Relaxed structures: P63/mmc MnTe(0001) on I4/mmm Tb2O2Te(102)

4 cells of MnTe(0001) on 1 of Tb2O2Te(102), with [2-1-10] along [010]; the film is strained by +3.2% and −4.8% in the plane and +0.7% along its normal. The learned potential PET-MAD placed the film on the substrate, for up to three pairs of terminations. DFT then relaxed up to 6 Å on each side of the interface, with the rest of the substrate held and the rest of the film rigid, and the same atoms of each slab alone.

The interface (28 Mn, 28 O, 28 Tb and 42 Te atoms), relaxed in r2SCAN+rVV10:
126
Lattice="3.9171 0 0 0 14.6979 0 0 0 64" pbc="T T F"
Tb 3.917 8.597 7.706
O 1.957 9.524 7.952
Te 1.952 6.065 8.061
O 1.959 2.408 8.156
Tb 0 3.317 8.699
Tb 1.959 0.509 9.331
Te 3.909 12.558 9.71
O 0 1.444 9.816
O 3.917 8.83 9.79
Tb 1.957 9.795 10.225
Tb 3.916 6.849 10.855
Te 1.96 4.132 11.39
O 1.958 7.823 11.394
O 1.959 0.498 11.494
Tb 3.916 1.386 12.073
Tb 1.958 13.172 12.469
O 0 6.765 13.052
Te 0 10.439 13.052
O 0 14.114 13.052
Tb 1.959 7.693 13.636
Tb 0 4.793 14.124
Te 1.959 2.046 14.709
O 1.959 5.721 14.709
O 1.959 13.07 14.709
Tb 0 13.998 15.293
Tb 1.959 11.098 15.782
O 0 4.677 16.366
Te 0 8.351 16.366
O 0 12.026 16.366
Tb 1.959 5.605 16.95
Tb 0 2.705 17.439
O 1.959 3.633 18.023
O 1.959 10.982 18.023
Te 1.959 14.656 18.023
Tb 0 11.91 18.608
Tb 1.959 9.01 19.096
O 0 2.589 19.68
Te 0 6.264 19.68
O 0 9.938 19.68
Tb 1.959 3.517 20.265
Tb 0 0.618 20.753
O 1.959 1.545 21.337
O 1.959 8.894 21.337
Te 1.959 12.569 21.337
Tb 0 9.822 21.922
Tb 1.959 6.923 22.41
O 0 0.501 22.994
Te 0 4.176 22.994
O 0 7.85 22.994
Tb 1.959 1.429 23.579
Tb 0 13.228 24.067
O 1.959 6.806 24.652
Te 1.959 10.481 24.652
O 1.959 14.155 24.652
Tb 0 7.757 25.25
Tb 1.958 4.823 25.68
O 3.916 5.735 26.236
Te 3.909 2.111 26.349
O 0.001 13.131 26.316
Tb 1.96 14.095 26.878
Tb 0.003 11.138 27.493
O 1.958 4.797 27.935
O 1.961 12.123 27.919
Te 1.959 8.369 28.024
Tb 3.916 5.757 28.421
Tb 1.959 2.957 29.174
O 0 3.898 29.626
O 0.003 11.387 29.688
Te 0.008 0.167 29.774
Tb 1.962 12.281 30.058
Te 1.955 2.938 32.541
Te 1.949 10.241 32.617
Mn 3.913 1.654 33.961
Mn 3.907 9.055 34.141
Mn 1.947 4.777 34.466
Mn 1.945 12.134 34.517
Te 1.946 0.01 35.567
Te 1.945 7.36 35.583
Te 3.905 3.668 36.076
Te 3.904 11.041 36.14
Mn 3.903 1.113 37.462
Mn 3.903 8.457 37.495
Mn 1.945 4.894 37.649
Mn 1.944 12.283 37.665
Te 1.944 2.452 39.211
Te 3.903 6.127 39.211
Te 1.944 9.801 39.211
Te 3.903 13.476 39.211
Mn 3.902 1.205 40.866
Mn 1.944 4.879 40.866
Mn 3.902 8.554 40.866
Mn 1.944 12.228 40.866
Te 3.903 3.627 42.519
Te 1.945 7.302 42.519
Te 3.903 10.976 42.519
Te 1.945 14.651 42.519
Mn 3.903 1.201 44.172
Mn 1.944 4.876 44.172
Mn 3.903 8.55 44.172
Mn 1.944 12.225 44.172
Te 1.944 2.452 45.827
Te 3.903 6.127 45.827
Te 1.944 9.801 45.827
Te 3.903 13.476 45.827
Mn 3.902 1.205 47.482
Mn 1.944 4.879 47.482
Mn 3.902 8.554 47.482
Mn 1.944 12.228 47.482
Te 3.903 3.627 49.135
Te 1.945 7.302 49.135
Te 3.903 10.976 49.135
Te 1.945 14.651 49.135
Mn 3.904 1.099 50.807
Mn 3.904 8.448 50.807
Mn 1.944 4.973 50.927
Mn 1.944 12.322 50.927
Te 1.948 2.429 52.364
Te 1.948 9.778 52.364
Te 3.903 6.116 52.923
Te 3.903 13.465 52.923
Mn 3.907 1.403 54.11
Mn 3.907 8.752 54.11
Mn 1.95 4.364 54.517
Mn 1.95 11.712 54.517
Te 3.908 3.207 56.107
Te 3.908 10.556 56.107

The strained slab of P63/mmc MnTe(0001) alone (28 Mn and 28 Te atoms), relaxed in r2SCAN+rVV10:
56
Lattice="3.9171 0 0 0 14.6979 0 0 0 38.4" pbc="T T F"
Te 1.949 2.889 7.531
Te 1.95 10.236 7.534
Mn 3.908 1.72 9.05
Mn 3.908 9.068 9.052
Mn 1.945 4.727 9.452
Mn 1.945 12.076 9.454
Te 1.944 7.323 10.581
Te 1.944 14.673 10.58
Te 3.903 3.675 11.118
Te 3.903 11.022 11.12
Mn 3.902 1.106 12.466
Mn 3.902 8.454 12.467
Mn 1.944 4.97 12.621
Mn 1.944 12.317 12.622
Te 1.944 2.455 14.24
Te 3.902 6.129 14.24
Te 1.944 9.804 14.24
Te 3.902 13.478 14.24
Mn 3.902 1.207 15.896
Mn 1.943 4.881 15.896
Mn 3.902 8.556 15.896
Mn 1.943 12.23 15.896
Te 3.903 3.629 17.549
Te 1.944 7.304 17.549
Te 3.903 10.978 17.549
Te 1.944 14.653 17.549
Mn 3.902 1.204 19.202
Mn 1.944 4.878 19.202
Mn 3.902 8.552 19.202
Mn 1.944 12.227 19.202
Te 1.944 2.455 20.856
Te 3.902 6.129 20.856
Te 1.944 9.804 20.856
Te 3.902 13.478 20.856
Mn 3.902 1.207 22.512
Mn 1.943 4.881 22.512
Mn 3.902 8.556 22.512
Mn 1.943 12.23 22.512
Te 3.903 3.629 24.165
Te 1.944 7.304 24.165
Te 3.903 10.978 24.165
Te 1.944 14.653 24.165
Mn 3.903 1.101 25.837
Mn 3.903 8.45 25.837
Mn 1.944 4.975 25.957
Mn 1.944 12.324 25.957
Te 1.947 2.431 27.393
Te 1.947 9.78 27.393
Te 3.903 6.118 27.953
Te 3.903 13.467 27.953
Mn 3.906 1.405 29.14
Mn 3.906 8.755 29.14
Mn 1.95 4.366 29.547
Mn 1.95 11.714 29.547
Te 3.908 3.209 31.137
Te 3.908 10.558 31.137
